Relaxed point defects in BiSbTe3 (P2/m)

Each is one defect in a periodic cell, named by the atoms that it adds and removes. Nearby atoms may have rearranged, and its site needn't be the most stable one. Unless it was free, the lattice is the bulk crystal's, which may come from another functional.

Ru in place of one Bi atom (Bi9RuSb10Te30, charge +3), loosely relaxed in HSE06:
50
Lattice="-7.5208 8.677 -0.001 5.0205 4.3385 10.4199 2.5003 8.677 -10.4188" pbc="T T T"
Te -4.779 17.347 -10.105
Sb 1.313 10.774 -8.428
Bi -2.51 13.031 -8.428
Te -3.635 15.472 -7.032
Te 0.124 8.667 -6.755
Te 0.151 12.941 -6.786
Te -1.139 6.527 -3.702
Te 2.448 8.65 -3.667
Te -1.148 10.862 -3.709
Te 2.474 13.008 -3.66
Te -1.191 15.115 -3.667
Te -5.129 12.919 -3.549
Bi 4.992 12.955 -2.072
Bi -2.465 8.664 -2.012
Sb 1.277 10.785 -1.991
Bi -2.469 12.994 -2.009
Bi -2.506 17.335 -1.99
Sb 1.243 6.503 -1.923
Sb -6.262 10.806 -1.91
Sb 1.233 15.147 -1.875
Te -0.004 4.318 -0.009
Te 0.024 8.653 0.006
Te 3.804 10.846 0.024
Te 0.06 13.02 0.011
Te -3.721 15.203 0.01
Te 3.842 15.158 0.017
Te 0.037 17.34 0.041
Te -3.899 6.75 0.189
Te -3.927 10.598 0.217
Ru -5.117 8.676 1.763
Bi 2.503 4.338 2.005
Sb -1.321 6.512 1.978
Sb -1.318 10.848 2.036
Sb 6.282 10.858 2.034
Sb -1.214 15.219 1.999
Bi 2.454 8.652 2.07
Bi 2.439 13.019 2.062
Te -2.847 8.652 3.314
Te 1.417 1.856 3.393
Te 5.157 8.687 3.685
Te -2.45 12.984 3.664
Te 1.196 15.211 3.748
Te 1.121 6.495 3.757
Te 1.113 10.813 3.752
Te 3.866 6.532 6.719
Te -3.625 10.813 6.668
Te -0.072 8.719 6.775
Te -0.061 13.058 6.75
Sb -1.189 10.841 8.315
Bi 2.582 8.657 8.383

Ti in place of one Bi atom (Bi9Sb10Te30Ti, charge +1), relaxed in r2SCAN+rVV10:
50
Lattice="-7.5208 8.677 -0.001 5.0205 4.3385 10.4199 2.5003 8.677 -10.4188" pbc="T T T"
Sb 1.297 10.827 -8.416
Bi -2.517 13.051 -8.391
Te -3.685 15.441 -6.904
Te 0.085 8.663 -6.719
Te 0.1 12.988 -6.731
Te -1.208 6.51 -3.756
Te -1.205 10.844 -3.76
Te 2.442 8.672 -3.698
Te -5.1 13.03 -3.686
Te 2.463 13.009 -3.694
Te -1.203 15.148 -3.724
Bi -2.484 8.671 -2.052
Sb 1.244 6.504 -1.974
Sb -6.279 10.845 -2.03
Sb 1.24 10.805 -1.99
Bi -2.491 13.014 -2.03
Bi 5.002 12.977 -2.029
Bi -2.501 17.332 -2.006
Sb 1.255 15.162 -1.941
Te -0.005 4.348 0.005
Te -0.002 8.683 0.004
Te 3.756 10.853 0.014
Te -0.003 12.991 0.02
Te -3.758 15.173 0.02
Te 3.77 15.188 0.029
Te 0.011 17.349 0.004
Te -3.866 6.651 0.095
Te -7.346 8.671 0.121
Te -3.847 10.693 0.118
Ti -5.02 8.675 1.784
Bi 2.507 4.324 2.039
Sb -1.276 6.486 1.976
Sb -1.264 10.867 2.003
Sb 6.286 10.874 1.997
Sb -1.231 15.207 2.016
Bi 2.476 8.679 2.056
Bi 2.486 13.039 2.059
Te -2.745 8.666 3.441
Te 1.366 1.923 3.535
Te 1.168 6.492 3.749
Te 5.117 8.696 3.699
Te -2.43 13.008 3.711
Te 1.158 10.833 3.772
Te 1.216 15.226 3.776
Te 3.806 6.528 6.671
Te -0.106 8.67 6.729
Te -3.693 10.824 6.669
Te -0.079 13.037 6.711
Bi 2.537 8.663 8.379
Sb -1.26 10.824 8.394

Ti in place of one Bi atom (Bi9Sb10Te30Ti, charge -1, atomic moments summing to 1.5 μB), loosely relaxed in r2SCAN+rVV10:
50
Lattice="-7.5208 8.677 -0.001 5.0205 4.3385 10.4199 2.5003 8.677 -10.4188" pbc="T T T"
Sb 1.298 10.843 -8.419
Bi -2.51 13.075 -8.389
Te -3.682 15.411 -6.875
Te 0.095 8.674 -6.714
Te 0.111 13 -6.721
Te -1.224 6.506 -3.773
Te -1.207 10.849 -3.761
Te 2.428 8.689 -3.7
Te 2.458 12.987 -3.682
Te -5.094 13.063 -3.692
Te -1.203 15.153 -3.714
Bi -2.496 8.675 -2.056
Sb 1.246 6.499 -1.989
Sb -6.302 10.85 -1.974
Sb 1.277 10.819 -1.972
Bi -2.491 13.005 -2.035
Bi 5.041 12.988 -2.019
Bi -2.483 17.328 -2.011
Sb 1.268 15.154 -1.902
Te -0.002 4.317 -0.041
Te 3.752 6.499 0.007
Te -0.015 8.681 0.005
Te 3.746 10.845 0.011
Te -0.003 13.018 0.013
Te 3.759 15.187 0.009
Te 0.001 17.336 0.006
Te -3.832 6.616 0.061
Te -7.399 8.674 0.07
Te -3.822 10.724 0.074
Ti -4.988 8.683 1.835
Bi 2.487 4.291 2.023
Sb -1.261 6.503 1.981
Bi 2.464 8.682 2.048
Sb -1.267 10.845 2.03
Sb 6.303 10.879 2.026
Bi 2.479 13.033 2.047
Sb -1.232 15.203 2.005
Te -2.679 8.649 3.459
Te 1.343 1.952 3.557
Te 5.117 8.688 3.702
Te -2.444 12.998 3.706
Te 1.179 6.482 3.752
Te 1.175 10.829 3.783
Te 1.215 15.223 3.774
Te 3.778 6.521 6.666
Te -0.123 8.67 6.716
Te -3.701 10.821 6.661
Te -0.102 13.018 6.703
Bi 2.495 8.676 8.369
Sb -1.253 10.845 8.406

Ti in place of one Bi atom (Bi9Sb10Te30Ti, atomic moments summing to 0.8 μB), loosely relaxed in r2SCAN+rVV10:
50
Lattice="-7.5208 8.677 -0.001 5.0205 4.3385 10.4199 2.5003 8.677 -10.4188" pbc="T T T"
Sb 1.313 10.83 -8.427
Bi -2.504 13.065 -8.393
Te -3.705 15.411 -6.88
Te 0.094 8.67 -6.723
Te 0.104 12.995 -6.726
Te -1.21 6.507 -3.76
Te -1.212 10.845 -3.762
Te 2.434 8.681 -3.701
Te -5.093 13.047 -3.697
Te 2.451 13 -3.694
Te -1.207 15.152 -3.724
Sb 1.246 6.504 -1.984
Bi -2.493 8.67 -2.045
Sb -6.293 10.846 -2.004
Sb 1.248 10.814 -1.983
Bi -2.504 13.006 -2.031
Bi 5.016 12.98 -2.028
Bi -2.497 17.329 -2.013
Sb 1.255 15.151 -1.928
Te 0.004 4.333 -0.017
Te -0.003 8.681 0.005
Te 3.744 10.848 0.008
Te 0.001 13.006 0.013
Te -3.757 15.178 0.015
Te 3.765 15.188 0.015
Te 0.006 17.341 0.006
Te -3.849 6.624 0.071
Te -7.388 8.671 0.073
Te -3.83 10.72 0.093
Ti -5.005 8.676 1.822
Bi 2.496 4.31 2.038
Sb -1.276 6.498 1.983
Sb -1.267 10.855 2.026
Sb 6.298 10.883 2.001
Sb -1.225 15.206 2.012
Bi 2.477 8.677 2.057
Bi 2.485 13.034 2.053
Te -2.686 8.666 3.463
Te 1.346 1.956 3.565
Te 5.119 8.691 3.699
Te -2.432 13.003 3.711
Te 1.174 6.488 3.759
Te 1.172 10.831 3.778
Te 1.217 15.224 3.774
Te 3.791 6.532 6.667
Te -0.104 8.666 6.723
Te -3.701 10.824 6.66
Te -0.081 13.022 6.715
Bi 2.512 8.67 8.375
Sb -1.261 10.827 8.401

Ti in place of one Bi atom (Bi9Sb10Te30Ti, charge +1), relaxed in HSE06:
50
Lattice="-7.5208 8.677 -0.001 5.0205 4.3385 10.4199 2.5003 8.677 -10.4188" pbc="T T T"
Sb 1.312 10.827 -8.436
Bi -2.514 13.057 -8.413
Te -3.675 15.472 -6.976
Te 0.102 8.663 -6.775
Te 0.11 12.989 -6.782
Te -1.191 6.509 -3.706
Te -1.189 10.839 -3.707
Te -1.186 15.132 -3.659
Te 2.422 8.669 -3.641
Te -5.117 13.013 -3.627
Te 2.454 13.015 -3.63
Sb 1.245 6.499 -1.953
Bi -2.485 8.667 -2.031
Sb -6.277 10.838 -2.006
Sb 1.238 10.797 -1.964
Bi -2.487 13.014 -2.009
Bi 4.987 12.976 -2.005
Bi -2.508 17.327 -1.978
Sb 1.257 15.166 -1.907
Te -0.012 4.354 0.008
Te 3.757 6.493 0.019
Te -0.002 8.684 -0.002
Te 3.767 10.849 0.011
Te -0.002 12.991 0.021
Te 3.765 15.189 0.03
Te 0.016 17.343 0.001
Te -3.875 6.668 0.11
Te -7.33 8.672 0.128
Te -3.858 10.679 0.128
Ti -5.027 8.68 1.728
Bi 2.504 4.314 2.016
Sb -1.287 6.49 1.964
Bi 2.473 8.683 2.033
Sb -1.272 10.869 1.992
Sb 6.299 10.887 1.983
Bi 2.485 13.04 2.03
Sb -1.232 15.215 1.996
Te -2.771 8.675 3.37
Te 1.369 1.896 3.471
Te 5.129 8.703 3.645
Te 1.151 6.493 3.693
Te 1.144 10.839 3.717
Te -2.424 13.009 3.655
Te 1.193 15.222 3.719
Te 3.823 6.531 6.726
Te -3.677 10.826 6.728
Te -0.106 8.67 6.796
Te -0.089 13.042 6.751
Bi 2.55 8.658 8.4
Sb -1.257 10.825 8.406

Ti in place of one Bi atom (Bi9Sb10Te30Ti, atomic moments summing to 0.9 μB), relaxed in HSE06:
50
Lattice="-7.5208 8.677 -0.001 5.0205 4.3385 10.4199 2.5003 8.677 -10.4188" pbc="T T T"
Sb 1.326 10.835 -8.448
Bi -2.501 13.069 -8.411
Te -3.703 15.418 -6.945
Te 0.11 8.667 -6.782
Te 0.105 13.006 -6.777
Te -1.191 6.503 -3.709
Te -1.196 10.842 -3.71
Te -1.195 15.134 -3.656
Te 2.413 8.677 -3.642
Te -5.114 13.016 -3.627
Te 2.448 13.009 -3.627
Sb 1.245 6.495 -1.966
Bi -2.494 8.668 -2.024
Sb -6.295 10.842 -1.969
Sb 1.247 10.81 -1.962
Bi -2.499 13.003 -2.009
Bi 5.004 12.975 -2.001
Bi -2.505 17.324 -1.983
Sb 1.261 15.159 -1.905
Te -0.001 4.335 -0.018
Te 3.758 6.503 0.008
Te -0.002 8.681 -0.002
Te 3.749 10.846 0.001
Te 0.009 13.011 0.007
Te 3.757 15.181 0.006
Te 0.012 17.336 0
Te -3.849 6.64 0.079
Te -7.397 8.673 0.074
Te -3.833 10.714 0.092
Ti -5.029 8.685 1.758
Bi 2.491 4.306 2.017
Sb -1.285 6.52 1.982
Bi 2.479 8.68 2.03
Sb -1.275 10.844 2.008
Sb 6.315 10.889 1.986
Bi 2.485 13.035 2.019
Sb -1.231 15.211 1.991
Te -2.683 8.671 3.418
Te 1.325 1.958 3.514
Te 5.127 8.69 3.644
Te 1.163 6.496 3.703
Te 1.167 10.84 3.723
Te -2.429 12.994 3.657
Te 1.194 15.215 3.712
Te 3.812 6.524 6.727
Te -3.678 10.826 6.718
Te -0.096 8.677 6.787
Te -0.092 13.032 6.763
Bi 2.524 8.662 8.397
Sb -1.25 10.83 8.414

Ti in place of one Bi atom (Bi9Sb10Te30Ti, charge -1, atomic moments summing to 1.6 μB), relaxed in HSE06:
50
Lattice="-7.5208 8.677 -0.001 5.0205 4.3385 10.4199 2.5003 8.677 -10.4188" pbc="T T T"
Sb 1.329 10.855 -8.435
Bi -2.508 13.084 -8.409
Te -3.747 15.349 -6.888
Te 0.118 8.671 -6.777
Te 0.097 13.023 -6.769
Te -1.194 6.5 -3.715
Te -1.204 10.841 -3.713
Te -1.193 15.147 -3.67
Te 2.41 8.681 -3.645
Te -5.116 13.031 -3.636
Te 2.439 12.991 -3.634
Sb 1.246 6.486 -1.974
Bi -2.503 8.668 -2.017
Sb 1.269 10.824 -1.963
Bi -2.503 12.996 -2.01
Bi 5.036 12.988 -1.991
Bi -2.488 17.322 -1.991
Sb -6.306 10.845 -1.943
Sb 1.273 15.151 -1.903
Te 0.014 4.313 -0.038
Te 3.759 6.509 -0.005
Te -7.443 8.68 0.032
Te -0.002 8.676 0.004
Te -3.813 10.761 0.045
Te 3.732 10.841 -0.012
Te 0.011 13.03 -0.004
Te 3.741 15.178 -0.018
Te 0.005 17.325 0
Te -3.825 6.597 0.053
Ti -5.013 8.699 1.824
Bi 2.474 4.293 2.017
Sb -1.267 6.547 1.987
Bi 2.481 8.68 2.02
Sb -1.277 10.816 2.007
Sb 6.335 10.886 2.005
Bi 2.482 13.035 2.004
Sb -1.232 15.203 1.983
Te -2.592 8.658 3.461
Te 1.26 2.019 3.551
Te 5.122 8.68 3.646
Te 1.167 6.5 3.708
Te 1.177 10.838 3.72
Te -2.444 12.971 3.655
Te 1.186 15.208 3.713
Te 3.808 6.517 6.719
Te -3.68 10.831 6.706
Te -0.086 8.678 6.778
Te -0.091 13.016 6.761
Bi 2.499 8.673 8.404
Sb -1.238 10.849 8.421

Mn in place of one Sb atom (Bi10MnSb9Te30, charge +4, atomic moments summing to 2.5 μB), loosely relaxed in r2SCAN+rVV10:
50
Lattice="-7.5208 8.677 -0.001 5.0205 4.3385 10.4199 2.5003 8.677 -10.4188" pbc="T T T"
Te 2.499 8.676 -10.406
Sb 1.271 10.849 -8.437
Bi -2.531 13.018 -8.436
Te 0.061 8.726 -6.694
Te 0.087 13 -6.716
Te 3.675 10.848 -6.639
Te -3.864 15.209 -6.63
Te -1.159 6.519 -3.794
Te -5.074 13.025 -3.774
Te -1.185 15.204 -3.813
Te 2.312 8.925 -3.493
Te -0.919 10.864 -3.534
Te 2.309 12.787 -3.463
Bi -2.476 8.672 -2.056
Sb -6.275 10.793 -2.118
Bi -2.483 13.017 -2.068
Bi 5.041 12.98 -2.055
Bi -2.483 17.349 -2.076
Sb 1.256 6.491 -2.048
Sb 1.254 15.167 -2.021
Mn 1.242 10.845 -1.765
Te 0.113 8.842 -0.173
Te 3.541 10.862 -0.17
Te 0.096 12.83 -0.156
Te 0.008 4.375 -0.03
Te -3.76 6.498 -0.033
Te 3.759 6.513 -0.002
Te -3.758 10.838 -0.031
Te 3.762 15.198 -0.014
Te -0.007 17.374 0.008
Bi 2.484 4.348 2.019
Bi -5.032 8.729 2.042
Bi 2.492 8.654 2.033
Sb -1.248 10.838 1.985
Bi 2.49 13.002 2.037
Sb -1.273 6.446 2.083
Sb 6.333 10.887 2.084
Sb -1.264 15.237 2.068
Te 5.09 8.634 3.737
Te -2.423 8.672 3.706
Te 1.189 10.822 3.748
Te -2.428 12.97 3.685
Te 1.205 6.48 3.775
Te 1.187 15.179 3.754
Te 3.813 6.49 6.582
Te -3.705 10.854 6.598
Te -0.047 13.022 6.636
Te -0.048 8.672 6.675
Sb -1.225 10.802 8.348
Bi 2.547 8.664 8.353

Mn in place of one Sb atom (Bi10MnSb9Te30, charge +2, atomic moments summing to 2.5 μB), loosely relaxed in r2SCAN+rVV10:
50
Lattice="-7.5208 8.677 -0.001 5.0205 4.3385 10.4199 2.5003 8.677 -10.4188" pbc="T T T"
Sb 1.284 10.853 -8.463
Bi -2.526 13.019 -8.453
Te 0.115 13.032 -6.762
Te 0.068 8.71 -6.71
Te 3.69 10.847 -6.655
Te -3.867 15.209 -6.645
Te -1.179 6.518 -3.791
Te -1.207 15.182 -3.787
Te -5.08 13.029 -3.731
Te 2.293 8.925 -3.484
Te -0.916 10.865 -3.519
Te 2.313 12.776 -3.481
Bi -2.489 8.667 -2.055
Sb -6.263 10.814 -2.073
Bi 5.047 12.978 -2.069
Bi -2.498 17.345 -2.065
Sb 1.229 6.513 -2.006
Bi -2.491 13.026 -2.045
Sb 1.247 15.142 -2.003
Mn 1.248 10.852 -1.777
Te 0.106 8.859 -0.162
Te 3.547 10.856 -0.168
Te 0.1 12.835 -0.15
Te 0.004 4.341 -0.032
Te -3.754 6.506 -0.036
Te 3.759 6.511 0.001
Te -3.766 10.831 -0.019
Te 3.76 15.192 -0.018
Te -0.004 17.35 -0.013
Te 0.004 21.669 -0.01
Bi 2.484 4.346 2.016
Sb -1.237 6.478 2.021
Bi -5.019 8.717 2.021
Bi 2.492 8.674 2.033
Sb -1.251 10.846 2.005
Bi 2.493 13.011 2.026
Sb 6.332 10.9 2.058
Sb -1.264 15.229 2.063
Te 5.101 8.64 3.722
Te -2.419 8.654 3.685
Te -2.432 12.991 3.693
Te 1.218 15.186 3.741
Te 1.205 6.488 3.765
Te 1.205 10.835 3.755
Te 3.811 6.491 6.602
Te -3.706 10.834 6.618
Te -0.071 8.656 6.692
Te -0.054 13.022 6.67
Bi 2.536 8.658 8.34
Sb -1.244 10.803 8.38

Mn in place of one Sb atom (Bi10MnSb9Te30, atomic moments summing to 3.8 μB), loosely relaxed in r2SCAN+rVV10:
50
Lattice="-7.5208 8.677 -0.001 5.0205 4.3385 10.4199 2.5003 8.677 -10.4188" pbc="T T T"
Sb 1.279 10.867 -8.47
Bi -2.54 13.065 -8.405
Te 0.118 13.05 -6.759
Te 0.088 8.684 -6.735
Te 3.706 10.85 -6.672
Te -3.824 15.223 -6.635
Te -1.178 6.513 -3.787
Te -1.225 15.183 -3.781
Te -1.13 10.853 -3.69
Te -5.088 13.049 -3.714
Te 2.303 8.912 -3.471
Te 2.319 12.791 -3.495
Bi -2.494 8.691 -2.112
Sb -6.276 10.849 -2.051
Bi -2.485 12.976 -2.08
Sb 1.248 6.552 -1.982
Bi 5.011 12.979 -2.028
Sb 1.231 15.115 -2.023
Bi -2.509 17.341 -2.019
Mn 1.177 10.846 -1.827
Te 0.12 12.826 -0.173
Te 0.09 8.835 -0.131
Te 0.003 4.329 -0.028
Te -3.747 6.511 -0.018
Te -3.754 10.837 -0.026
Te 3.737 10.843 0.002
Te -3.752 15.182 0.014
Te 3.757 15.197 -0.018
Te 0.011 17.34 -0.007
Bi 2.497 4.335 2.006
Sb -1.227 6.499 1.985
Bi -5.03 8.688 2.022
Bi 2.502 8.653 2.031
Sb -1.223 10.842 1.988
Sb 6.282 10.888 1.95
Bi 2.522 13.021 2.032
Sb -1.229 15.224 2.072
Te 5.116 8.64 3.694
Te -2.403 8.656 3.662
Te -2.42 12.987 3.684
Te 1.202 6.472 3.765
Te 1.225 10.845 3.757
Te 1.243 15.204 3.77
Te 3.786 6.48 6.633
Te -0.074 8.669 6.702
Te -3.719 10.824 6.656
Te -0.087 13.023 6.693
Bi 2.524 8.662 8.356
Sb -1.259 10.807 8.397
Te -2.493 13.003 10.412

Mn in place of one Sb atom (Bi10MnSb9Te30, charge -2, atomic moments summing to 4 μB), relaxed in r2SCAN+rVV10:
50
Lattice="-7.5208 8.677 -0.001 5.0205 4.3385 10.4199 2.5003 8.677 -10.4188" pbc="T T T"
Sb 1.27 10.873 -8.468
Bi -2.542 13.048 -8.413
Te 0.09 13.018 -6.778
Te 0.094 8.669 -6.747
Te 3.697 10.846 -6.667
Te -3.843 15.199 -6.66
Te -1.187 6.517 -3.774
Te -1.217 15.173 -3.767
Te -1.113 10.852 -3.654
Te -5.07 13.06 -3.685
Te 2.367 8.788 -3.56
Te 2.357 12.905 -3.548
Sb 1.27 6.549 -2.009
Bi -2.465 8.698 -2.047
Sb -6.277 10.835 -2.012
Bi -2.474 12.988 -2.033
Bi 4.99 12.983 -2.046
Sb 1.24 15.119 -2.008
Bi -2.532 17.334 -2.04
Mn 1.186 10.844 -1.91
Te 0.064 12.911 -0.056
Te 0.007 4.335 -0.008
Te -3.755 6.509 -0.01
Te 0.056 8.77 -0.046
Te -3.763 10.842 -0.011
Te 3.697 10.841 -0.029
Te -3.753 15.187 0.01
Te 3.76 15.183 -0.017
Te -0.002 17.351 -0.008
Sb -1.226 6.526 1.949
Sb 6.276 10.872 1.934
Bi 2.503 4.347 2.025
Bi -5.043 8.683 2.026
Bi 2.516 8.669 2.032
Sb -1.225 10.844 1.97
Bi 2.518 13.018 2.031
Sb -1.203 15.187 1.987
Te -2.423 8.642 3.658
Te 5.126 8.647 3.657
Te -2.412 12.995 3.663
Te 1.23 15.193 3.744
Te 1.205 6.49 3.752
Te 1.216 10.847 3.755
Te 3.801 6.488 6.647
Te -0.075 8.669 6.728
Te -3.713 10.827 6.653
Te -0.065 13.044 6.731
Bi 2.535 8.668 8.374
Sb -1.271 10.813 8.432
Te -2.491 13.012 10.396

Mn in place of one Sb atom (Bi10MnSb9Te30, charge -1, atomic moments summing to 4.5 μB), relaxed in r2SCAN+rVV10:
50
Lattice="-7.5208 8.677 -0.001 5.0205 4.3385 10.4199 2.5003 8.677 -10.4188" pbc="T T T"
Sb 1.264 10.878 -8.456
Bi -2.543 13.057 -8.399
Te 0.096 13.021 -6.762
Te 0.087 8.67 -6.736
Te 3.701 10.857 -6.65
Te -3.832 15.209 -6.649
Te -1.189 6.52 -3.777
Te -1.213 15.168 -3.779
Te -1.122 10.84 -3.666
Te -5.082 13.036 -3.698
Te 2.367 8.776 -3.574
Te 2.366 12.901 -3.557
Bi -2.472 8.69 -2.055
Bi -2.467 12.973 -2.051
Sb 1.27 6.556 -2.014
Sb -6.276 10.846 -2.025
Bi 4.995 12.991 -2.042
Sb 1.241 15.111 -2.027
Bi -2.53 17.331 -2.046
Mn 1.186 10.836 -1.913
Te 0.051 8.764 -0.059
Te 0.071 12.911 -0.067
Te -0.002 4.332 -0.003
Te -3.755 6.507 -0.005
Te 3.761 6.507 0.008
Te -3.756 10.846 -0.011
Te 3.714 10.846 -0.036
Te 3.763 15.188 -0.012
Te 0.002 17.35 -0.002
Sb 6.264 10.864 1.939
Bi 2.495 4.346 2.027
Sb -1.219 6.531 1.961
Bi -5.043 8.687 2.034
Bi 2.517 8.67 2.035
Sb -1.217 10.846 1.978
Bi 2.513 13.023 2.037
Sb -1.206 15.184 1.991
Te -2.406 8.66 3.669
Te 5.124 8.651 3.665
Te -2.407 13.001 3.672
Te 1.21 6.499 3.757
Te 1.217 10.846 3.763
Te 1.22 15.187 3.756
Te 3.802 6.498 6.643
Te -3.723 10.826 6.646
Te -0.074 8.669 6.72
Te -0.081 13.029 6.722
Bi 2.532 8.669 8.372
Sb -1.274 10.818 8.415
Te -2.49 13.009 10.408

Mn in place of one Sb atom (Bi10MnSb9Te30, charge +1, atomic moments summing to 3.2 μB), loosely relaxed in r2SCAN+rVV10:
50
Lattice="-7.5208 8.677 -0.001 5.0205 4.3385 10.4199 2.5003 8.677 -10.4188" pbc="T T T"
Sb 1.274 10.85 -8.447
Bi -2.546 13.045 -8.419
Te 0.095 13.034 -6.755
Te 0.066 8.667 -6.709
Te 3.701 10.842 -6.652
Te -3.839 15.192 -6.628
Te -1.168 6.503 -3.783
Te -1.225 15.181 -3.796
Te -1.113 10.846 -3.711
Te -5.103 13.013 -3.721
Te 2.311 8.843 -3.516
Te 2.328 12.838 -3.509
Bi -2.489 8.693 -2.116
Sb -6.272 10.821 -2.055
Bi -2.479 12.963 -2.097
Sb 1.262 6.53 -1.987
Bi 4.997 12.967 -2.037
Sb 1.237 15.122 -2.008
Bi -2.535 17.322 -2.043
Mn 1.214 10.84 -1.805
Te 0.079 8.808 -0.13
Te 0.087 12.855 -0.133
Te -0.006 4.316 0.009
Te -3.754 6.499 -0.014
Te -3.766 10.823 -0.013
Te 3.69 10.84 -0.019
Te 7.511 12.985 0.034
Te -3.748 15.179 0.028
Te 3.744 15.184 -0.005
Te -0.006 17.344 0.011
Bi 2.49 4.339 2.019
Sb -1.238 6.497 2.031
Bi -5.029 8.687 2.038
Bi 2.505 8.65 2.035
Sb -1.225 10.845 2.005
Sb 6.283 10.88 2.004
Bi 2.516 13.011 2.039
Sb -1.235 15.207 2.094
Te 5.092 8.622 3.732
Te -2.41 8.66 3.694
Te -2.419 12.977 3.702
Te 1.201 6.475 3.782
Te 1.211 10.831 3.766
Te 1.226 15.185 3.776
Te 3.792 6.474 6.634
Te -0.077 8.667 6.715
Te -3.727 10.822 6.651
Te -0.094 13.007 6.687
Bi 2.532 8.662 8.368
Sb -1.262 10.79 8.417

Mn in place of one Sb atom (Bi10MnSb9Te30, atomic moments summing to 4 μB), relaxed in HSE06:
50
Lattice="-7.5208 8.677 -0.001 5.0205 4.3385 10.4199 2.5003 8.677 -10.4188" pbc="T T T"
Te 2.49 8.67 -10.377
Sb 1.27 10.871 -8.468
Bi -2.539 13.063 -8.42
Te 0.076 8.672 -6.763
Te 0.117 13.044 -6.792
Te 3.693 10.855 -6.706
Te -3.816 15.202 -6.686
Te -1.158 6.521 -3.743
Te -1.174 10.839 -3.693
Te -5.118 13.021 -3.665
Te -1.189 15.177 -3.743
Te 2.389 12.959 -3.55
Te 2.374 8.75 -3.523
Bi -2.483 8.696 -2.093
Bi -2.475 12.956 -2.067
Sb 1.27 6.561 -1.981
Sb -6.269 10.846 -2.042
Bi 4.985 13 -2.023
Sb 1.246 15.092 -2.015
Bi -2.523 17.321 -2.028
Mn 1.187 10.841 -1.885
Te 0.052 8.758 -0.077
Te 0.1 12.893 -0.134
Te -0.012 4.311 0.007
Te -3.759 6.503 0
Te 3.747 6.51 0.005
Te -3.751 10.84 -0.015
Te 3.771 10.854 0.004
Te 3.762 15.192 -0.012
Te 0.01 17.374 0.024
Sb 6.286 10.885 1.943
Bi 2.499 4.343 1.993
Sb -1.235 6.514 1.987
Bi -5.034 8.683 2.016
Bi 2.498 8.659 1.992
Sb -1.214 10.844 1.97
Bi 2.518 13.014 2.018
Sb -1.233 15.215 2.055
Te -2.38 8.68 3.638
Te -2.4 12.989 3.649
Te 1.199 6.501 3.703
Te 5.111 8.628 3.659
Te 1.194 10.841 3.711
Te 1.182 15.178 3.713
Te 3.825 6.504 6.692
Te -3.71 10.831 6.708
Te -0.102 13.016 6.742
Te -0.09 8.699 6.764
Bi 2.531 8.678 8.385
Sb -1.266 10.798 8.43

Mn in place of one Sb atom (Bi10MnSb9Te30, charge -1, atomic moments summing to 4.6 μB), relaxed in HSE06:
50
Lattice="-7.5208 8.677 -0.001 5.0205 4.3385 10.4199 2.5003 8.677 -10.4188" pbc="T T T"
Te -5.013 17.347 -10.414
Sb 1.267 10.884 -8.476
Bi -2.546 13.05 -8.436
Te 0.089 8.669 -6.782
Te 0.107 13.028 -6.813
Te 3.694 10.857 -6.707
Te -3.834 15.201 -6.71
Te -1.169 6.522 -3.722
Te -1.181 15.163 -3.723
Te 2.384 8.718 -3.563
Te -1.155 10.833 -3.646
Te -5.101 13.024 -3.647
Te 2.381 12.959 -3.546
Sb 1.276 6.548 -2
Bi -2.476 8.694 -2.036
Sb -6.276 10.84 -2.003
Bi -2.468 12.963 -2.032
Bi 4.989 12.998 -2.017
Sb 1.25 15.111 -2.008
Bi -2.531 17.324 -2.025
Mn 1.205 10.831 -1.91
Te 0.061 12.921 -0.062
Te -0.009 4.323 0.011
Te -3.759 6.499 0.004
Te 3.754 6.512 0.01
Te 0.036 8.746 -0.045
Te -3.755 10.845 -0.008
Te 3.735 10.845 -0.022
Te 3.771 15.189 -0.007
Te 0.003 17.362 0.012
Sb 6.277 10.868 1.934
Bi 2.5 4.352 2.002
Sb -1.232 6.527 1.956
Bi -5.035 8.686 2.005
Bi 2.51 8.673 2.002
Sb -1.212 10.85 1.953
Bi 2.508 13.023 2.012
Sb -1.216 15.197 1.982
Te 5.125 8.649 3.624
Te -2.395 8.665 3.628
Te -2.397 13.006 3.627
Te 1.197 6.509 3.7
Te 1.195 10.851 3.708
Te 1.184 15.187 3.7
Te 3.823 6.501 6.702
Te -3.706 10.83 6.707
Te -0.085 8.678 6.774
Te -0.101 13.022 6.773
Bi 2.534 8.673 8.399
Sb -1.274 10.816 8.442

Mn in place of one Sb atom (Bi10MnSb9Te30, charge +4, atomic moments summing to 2.6 μB), relaxed in HSE06:
50
Lattice="-7.5208 8.677 -0.001 5.0205 4.3385 10.4199 2.5003 8.677 -10.4188" pbc="T T T"
Te 2.49 8.686 -10.369
Bi -2.534 13.023 -8.456
Sb 1.278 10.857 -8.442
Te 0.087 13.007 -6.762
Te 0.074 8.726 -6.744
Te 3.661 10.831 -6.683
Te -3.894 15.196 -6.701
Te -1.123 6.524 -3.757
Te -1.137 15.201 -3.761
Te -5.089 13.024 -3.741
Te -1.021 10.866 -3.609
Te 2.326 8.774 -3.537
Te 2.341 12.91 -3.487
Bi -2.454 8.7 -2.069
Sb -6.271 10.798 -2.127
Bi -2.458 12.998 -2.079
Bi -2.502 17.328 -2.078
Sb 1.279 6.48 -2.03
Bi 5.019 12.981 -2.046
Sb 1.279 15.174 -2.012
Mn 1.238 10.829 -1.777
Te 0.076 8.771 -0.106
Te 3.618 10.862 -0.105
Te 0.075 12.871 -0.106
Te -0.005 4.375 0.005
Te -3.766 6.493 -0.04
Te 3.748 6.514 0.019
Te -3.746 10.837 -0.014
Te 3.761 15.2 0.007
Te -0.015 17.373 0.039
Bi 2.485 4.358 2.006
Bi -5.041 8.712 2.022
Bi 2.502 8.658 2.021
Sb -1.243 10.835 1.977
Sb 6.302 10.903 2.038
Bi 2.486 13.002 2.018
Sb -1.252 6.472 2.086
Sb -1.248 15.232 2.085
Te 1.197 6.496 3.735
Te 5.096 8.639 3.72
Te -2.406 8.684 3.667
Te 1.174 10.826 3.706
Te -2.404 12.963 3.656
Te 1.163 15.178 3.712
Te 3.837 6.492 6.622
Te -3.711 10.85 6.645
Te -0.068 8.701 6.725
Te -0.071 13.007 6.681
Bi 2.553 8.68 8.375
Sb -1.237 10.795 8.382
